Relaxed structures from a DFT study of these cases:
- pseudomorphic Cu on Pt(110)
- Cu (Fm-3m)

They can include metastable forms and reference structures, such as a clean host or a free molecule. Learned potentials proposed many of the starting structures, and made any amorphous part.

Whole layers (CuPt11), relaxed in r2SCAN+rVV10 with the first 3 atoms held:
12
Lattice="2.7759 0 0 0 3.9257 0 0 0 35.9" pbc="T T F"
Pt 0 0 2
Pt 1.388 1.963 3.388
Pt 0 0 4.776
Pt 1.389 1.963 6.175
Pt 0.001 0 7.548
Pt 1.388 1.963 8.948
Pt 0 0 10.318
Pt 1.388 1.963 11.716
Pt 0 0 13.11
Pt 1.388 1.963 14.489
Pt 0 0 15.992
Cu 1.389 1.963 17

Whole layers (CuPt11), relaxed in PBEsol with the first 3 atoms held:
12
Lattice="2.7707 0 0 0 3.9184 0 0 0 35.8332" pbc="T T F"
Pt 0 0 1.996
Pt 1.385 1.959 3.382
Pt 0 0 4.767
Pt 1.385 1.959 6.16
Pt 2.77 0 7.532
Pt 1.385 1.959 8.927
Pt 2.77 0 10.295
Pt 1.384 1.959 11.688
Pt 2.769 0 13.078
Pt 1.383 1.959 14.452
Pt 2.768 0 15.94
Cu 1.383 1.959 16.96

Whole layers (CuPt11), relaxed in rev-vdW-DF2 with the first 3 atoms held:
12
Lattice="2.7964 0 0 0 3.9547 0 0 0 36.1653" pbc="T T F"
Pt 0 0 2.015
Pt 1.398 1.977 3.413
Pt 0 0 4.811
Pt 1.398 1.977 6.219
Pt 0 0 7.603
Pt 1.398 1.977 9.011
Pt 2.796 0 10.392
Pt 1.397 1.978 11.798
Pt 2.795 0 13.202
Pt 1.396 1.978 14.59
Pt 2.794 0 16.093
Cu 1.396 1.978 17.134

Whole layers (CuPt11), relaxed in RPBE with the first 3 atoms held:
12
Lattice="2.8235 0 0 0 3.993 0 0 0 36.5153" pbc="T T F"
Pt 0 0 2.034
Pt 1.412 1.997 3.446
Pt 0 0 4.858
Pt 1.412 1.996 6.281
Pt 0.001 0 7.677
Pt 1.413 1.997 9.1
Pt 0.001 0 10.493
Pt 1.412 1.997 11.915
Pt 0 0 13.33
Pt 1.412 1.997 14.734
Pt 2.823 0 16.256
Cu 1.412 1.997 17.309

Whole layers (Cu2Pt11), relaxed in PBEsol with the first 3 atoms held:
13
Lattice="2.7707 0 0 0 3.9184 0 0 0 35.8332" pbc="T T F"
Pt 0 0 1.996
Pt 1.385 1.959 3.382
Pt 0 0 4.767
Pt 1.385 1.959 6.161
Pt 0 0 7.536
Pt 1.385 1.959 8.924
Pt 2.77 0 10.306
Pt 1.385 1.959 11.69
Pt 2.77 0 13.087
Pt 1.385 1.959 14.487
Pt 2.77 0 15.849
Cu 1.385 1.959 17.154
Cu 0 0 18.252

Whole layers (Cu2Pt11), relaxed in rev-vdW-DF2 with the first 3 atoms held:
13
Lattice="2.7964 0 0 0 3.9547 0 0 0 36.1653" pbc="T T F"
Pt 0 0 2.015
Pt 1.398 1.977 3.413
Pt 0 0 4.811
Pt 1.395 1.977 6.22
Pt 2.791 0 7.607
Pt 1.389 1.977 9.009
Pt 2.785 0 10.404
Pt 1.385 1.977 11.8
Pt 2.781 0 13.211
Pt 1.382 1.977 14.624
Pt 2.78 0 16.005
Cu 1.38 1.977 17.32
Cu 2.776 0 18.441

Whole layers (Cu2Pt11), relaxed in RPBE with the first 3 atoms held:
13
Lattice="2.8235 0 0 0 3.993 0 0 0 36.5153" pbc="T T F"
Pt 0 0 2.034
Pt 1.412 1.997 3.446
Pt 0 0 4.858
Pt 1.413 1.997 6.283
Pt 0.004 0 7.68
Pt 1.417 1.997 9.097
Pt 0.008 0 10.506
Pt 1.421 1.996 11.914
Pt 0.011 0 13.341
Pt 1.423 1.996 14.766
Pt 0.013 0 16.166
Cu 1.427 1.996 17.496
Cu 0.018 0 18.636

Whole layers (Cu2Pt11, net moment 1.6 μB), relaxed in r2SCAN+rVV10 with the first 3 atoms held:
13
Lattice="2.7759 0 0 0 3.9257 0 0 0 35.9" pbc="T T F"
Pt 0 0 2
Pt 1.388 1.963 3.388
Pt 0 0 4.776
Pt 1.387 1.963 6.177
Pt 2.773 0 7.55
Pt 1.385 1.963 8.947
Pt 2.774 3.925 10.329
Pt 1.386 1.963 11.717
Pt 2.773 3.925 13.119
Pt 1.385 1.962 14.523
Pt 2.773 3.925 15.866
Cu 0 1.962 17.438
Cu 1.387 3.925 18.025

Whole layers (Cu2Pt11, net moment 2 μB), relaxed in r2SCAN+rVV10 with the first 3 atoms held:
13
Lattice="2.7759 0 0 0 3.9257 0 0 0 35.9" pbc="T T F"
Pt 0 0 2
Pt 1.388 1.963 3.388
Pt 0 0 4.776
Pt 1.388 1.963 6.177
Pt 0.001 0 7.553
Pt 1.389 1.963 8.946
Pt 0.002 0 10.332
Pt 1.39 1.963 11.718
Pt 0.002 0 13.121
Pt 1.39 1.963 14.525
Pt 0.002 0 15.896
Cu 1.39 1.963 17.199
Cu 0.003 0 18.297

Whole layers (Cu3Pt11), relaxed in PBEsol with the first 3 atoms held:
14
Lattice="2.7707 0 0 0 3.9184 0 0 0 35.8332" pbc="T T F"
Pt 0 0 1.996
Pt 1.385 1.959 3.382
Pt 0 0 4.767
Pt 1.385 1.959 6.159
Pt 0 0 7.535
Pt 1.386 1.959 8.925
Pt 0.001 0 10.3
Pt 1.386 1.959 11.691
Pt 0.001 0 13.089
Pt 1.387 1.959 14.454
Pt 0.002 0 15.934
Cu 1.387 1.959 16.978
Cu 1.387 0 18.357
Cu 0.002 1.959 19.007

Whole layers (Cu3Pt11), relaxed in rev-vdW-DF2 with the first 3 atoms held:
14
Lattice="2.7964 0 0 0 3.9547 0 0 0 36.1653" pbc="T T F"
Pt 0 0 2.015
Pt 1.398 1.977 3.413
Pt 0 0 4.811
Pt 1.4 1.977 6.218
Pt 0.003 0 7.605
Pt 1.403 1.977 9.009
Pt 0.006 0 10.397
Pt 1.405 1.977 11.8
Pt 0.008 0 13.212
Pt 1.407 1.977 14.591
Pt 0.009 0 16.085
Cu 1.407 1.977 17.144
Cu 1.407 0 18.541
Cu 0.009 1.977 19.215

Whole layers (Cu3Pt11), relaxed in RPBE with the first 3 atoms held:
14
Lattice="2.8235 0 0 0 3.993 0 0 0 36.5153" pbc="T T F"
Pt 0 0 2.034
Pt 1.412 1.997 3.446
Pt 0 0 4.858
Pt 1.412 1.997 6.28
Pt 2.823 0 7.679
Pt 1.411 1.997 9.098
Pt 2.823 0 10.499
Pt 1.411 1.997 11.917
Pt 2.822 0 13.342
Pt 1.411 1.997 14.737
Pt 2.822 0 16.242
Cu 1.411 1.997 17.327
Cu 1.411 0 18.751
Cu 2.822 1.997 19.457

Whole layers (Cu3Pt11, net moment 1.3 μB), relaxed in r2SCAN+rVV10 with the first 3 atoms held:
14
Lattice="2.7759 0 0 0 3.9257 0 0 0 35.9" pbc="T T F"
Pt 0 0 2
Pt 1.388 1.963 3.388
Pt 0 0 4.776
Pt 1.388 1.963 6.176
Pt 0 3.925 7.55
Pt 1.388 1.962 8.949
Pt 0 3.925 10.324
Pt 1.388 1.962 11.719
Pt 0 3.925 13.122
Pt 1.388 1.962 14.491
Pt 0 3.925 15.984
Cu 1.388 1.962 17.026
Cu 1.388 3.925 18.292
Cu 1.388 1.962 19.543

Whole layers (Cu3Pt11, net moment 1.2 μB), relaxed in r2SCAN+rVV10 with the first 3 atoms held:
14
Lattice="2.7759 0 0 0 3.9257 0 0 0 35.9" pbc="T T F"
Pt 0 0 2
Pt 1.388 1.963 3.388
Pt 0 0 4.776
Pt 1.388 1.963 6.175
Pt 0 0 7.549
Pt 1.388 1.963 8.947
Pt 0 0 10.32
Pt 1.388 1.963 11.718
Pt 0 0.001 13.103
Pt 1.388 1.964 14.53
Pt 0 0.001 15.851
Cu 0 1.964 17.436
Cu 1.388 0.001 18.081
Cu 1.388 1.964 19.45

Whole layers (Cu3Pt11, net moment 1.1 μB), relaxed in r2SCAN+rVV10 with the first 3 atoms held:
14
Lattice="2.7759 0 0 0 3.9257 0 0 0 35.9" pbc="T T F"
Pt 0 0 2
Pt 1.388 1.963 3.388
Pt 0 0 4.776
Pt 1.388 1.963 6.176
Pt 0 0 7.551
Pt 1.388 1.963 8.949
Pt 0 3.925 10.322
Pt 1.388 1.963 11.724
Pt 0 0 13.101
Pt 1.388 1.963 14.553
Pt 0 0 15.838
Cu 0 1.963 17.274
Cu 0 0 18.625
Cu 1.388 1.963 19.257

Whole layers (Cu3Pt11, net moment 1.3 μB), relaxed in r2SCAN+rVV10 with the first 3 atoms held:
14
Lattice="2.7759 0 0 0 3.9257 0 0 0 35.9" pbc="T T F"
Pt 0 0 2
Pt 1.388 1.963 3.388
Pt 0 0 4.776
Pt 1.391 1.963 6.174
Pt 0.004 0 7.551
Pt 1.391 1.963 8.947
Pt 0.004 0 10.325
Pt 1.392 1.963 11.719
Pt 0.005 0 13.123
Pt 1.395 1.963 14.491
Pt 0.007 0 15.984
Cu 1.394 1.963 17.015
Cu 1.392 0 18.392
Cu 0.005 1.963 19.043

Whole layers (CuPt11, net moment 0.9 μB), relaxed in r2SCAN+rVV10 with the first 3 atoms held:
12
Lattice="2.7759 0 0 0 3.9257 0 0 0 35.9" pbc="T T F"
Pt 0 0 2
Pt 1.388 1.963 3.388
Pt 0 0 4.776
Pt 1.388 1.963 6.176
Pt 0.001 0 7.553
Pt 1.389 1.963 8.959
Pt 0.002 0.001 10.329
Pt 1.39 1.964 11.746
Pt 0.003 0.001 13.138
Pt 1.391 1.964 14.452
Cu 0.004 0.001 15.885
Pt 1.392 1.964 16.995

Whole layers (CuPt11), relaxed in PBEsol with the first 3 atoms held:
12
Lattice="2.7707 0 0 0 3.9184 0 0 0 35.8332" pbc="T T F"
Pt 0 0 1.996
Pt 1.385 1.959 3.382
Pt 0 0 4.767
Pt 1.385 1.959 6.161
Pt 0 0 7.535
Pt 1.385 1.959 8.936
Pt 2.77 0 10.304
Pt 1.385 1.959 11.713
Pt 2.77 0 13.105
Pt 1.385 1.959 14.418
Cu 0 0 15.847
Pt 1.386 1.959 16.958

Whole layers (CuPt11), relaxed in rev-vdW-DF2 with the first 3 atoms held:
12
Lattice="2.7964 0 0 0 3.9547 0 0 0 36.1653" pbc="T T F"
Pt 0 0 2.015
Pt 1.398 1.977 3.413
Pt 0 0 4.811
Pt 1.398 1.977 6.22
Pt 0 0 7.606
Pt 1.399 1.977 9.021
Pt 0.001 0 10.401
Pt 1.399 1.977 11.825
Pt 0.001 0 13.228
Pt 1.399 1.978 14.554
Cu 0.002 0 15.998
Pt 1.401 1.978 17.122

Whole layers (CuPt11), relaxed in RPBE with the first 3 atoms held:
12
Lattice="2.8235 0 0 0 3.993 0 0 0 36.5153" pbc="T T F"
Pt 0 0 2.034
Pt 1.412 1.997 3.446
Pt 0 0 4.858
Pt 1.412 1.997 6.282
Pt 0.001 0 7.68
Pt 1.414 1.997 9.111
Pt 0.003 0.001 10.502
Pt 1.415 1.997 11.943
Pt 0.004 0.001 13.356
Pt 1.415 1.997 14.698
Cu 0.004 0.001 16.163
Pt 1.415 1.998 17.295
